Relaxed structures from a DFT study of As on Te's site in free-standing monolayer 2H-MoTe2

They can include metastable forms and reference structures, such as a clean host or a free molecule. Learned potentials proposed many of the starting structures, and made any amorphous part.

A slab (AsMo36Te71, charge -1), relaxed in rev-vdW-DF2:
108
Lattice="21.2289 0 0 -10.6145 18.3848 0 0 0 20" pbc="T T F"
Te 0 2.042 8.117
Te 3.541 2.036 8.222
Te 17.688 2.036 8.221
Te -1.765 5.112 8.221
Te 1.765 5.112 8.221
Te 5.306 5.106 8.245
Te 15.924 5.105 8.245
Te 0 8.182 8.237
Te 10.615 14.302 8.245
Te -8.838 17.364 8.221
Te -5.297 17.358 8.238
Te 5.297 17.357 8.238
Te 8.838 17.364 8.221
Te 7.077 2.039 8.255
Te 10.614 2.041 8.263
Te 14.152 2.039 8.255
Te 8.845 5.105 8.265
Te 12.384 5.105 8.265
Te -3.536 8.173 8.254
Te 3.536 8.173 8.255
Te 7.074 8.172 8.266
Te 10.614 8.171 8.267
Te 14.155 8.171 8.265
Te -5.306 11.236 8.262
Te -1.768 11.239 8.259
Te 1.769 11.239 8.259
Te 5.306 11.236 8.263
Te 8.844 11.237 8.266
Te 12.385 11.237 8.265
Te -7.073 14.301 8.255
Te -3.534 14.298 8.259
Te 0 14.299 8.26
Te 3.534 14.298 8.26
Te 7.073 14.301 8.256
Te -1.766 17.361 8.26
Te 1.766 17.361 8.26
Mo 0 0.068 9.991
Mo -1.711 3.029 9.991
Mo 1.71 3.03 9.991
Mo 5.296 3.064 10.048
Mo 15.933 3.063 10.048
Mo -3.532 6.119 10.048
Mo 0 6.136 10.032
Mo 3.531 6.118 10.048
Mo -8.85 15.332 10.049
Mo 8.851 15.332 10.049
Mo -7.07 18.38 10.033
Mo 7.069 18.381 10.033
Mo 10.614 -0.002 10.071
Mo 8.843 3.059 10.07
Mo 12.386 3.059 10.07
Mo 7.068 6.124 10.067
Mo 10.614 6.127 10.074
Mo 14.161 6.124 10.067
Mo -5.302 9.193 10.069
Mo -1.762 9.192 10.06
Mo 1.762 9.192 10.061
Mo 5.302 9.193 10.07
Mo 8.844 9.193 10.075
Mo 12.385 9.193 10.074
Mo -7.073 12.261 10.07
Mo -3.537 12.257 10.07
Mo 0 12.259 10.069
Mo 3.537 12.257 10.071
Mo 7.073 12.261 10.071
Mo 10.615 12.266 10.068
Mo -5.304 15.327 10.061
Mo -1.767 15.319 10.07
Mo 1.767 15.319 10.07
Mo 5.304 15.327 10.062
Mo -3.542 18.379 10.061
Mo 3.541 18.379 10.062
As 0 2.043 11.643
Te 3.473 2.046 11.829
Te 17.756 2.046 11.829
Te -1.739 5.048 11.828
Te 1.739 5.048 11.829
Te -8.882 17.42 11.829
Te 8.881 17.42 11.829
Te 7.053 2.041 11.867
Te 10.614 2.041 11.88
Te 14.175 2.041 11.867
Te 5.285 5.095 11.866
Te 8.838 5.103 11.878
Te 12.391 5.103 11.877
Te 15.943 5.094 11.865
Te -3.525 8.152 11.866
Te 0 8.151 11.864
Te 3.525 8.152 11.866
Te 7.069 8.166 11.878
Te 10.615 8.171 11.883
Te 14.16 8.166 11.877
Te -5.306 11.236 11.879
Te -1.768 11.229 11.875
Te 1.767 11.229 11.876
Te 5.306 11.236 11.88
Te 8.846 11.244 11.878
Te 12.384 11.244 11.878
Te -7.086 14.321 11.867
Te -3.542 14.303 11.876
Te 0 14.299 11.881
Te 3.542 14.303 11.876
Te 7.086 14.321 11.867
Te 10.614 14.325 11.866
Te -5.324 17.373 11.865
Te -1.775 17.365 11.876
Te 1.774 17.365 11.876
Te 5.324 17.373 11.866
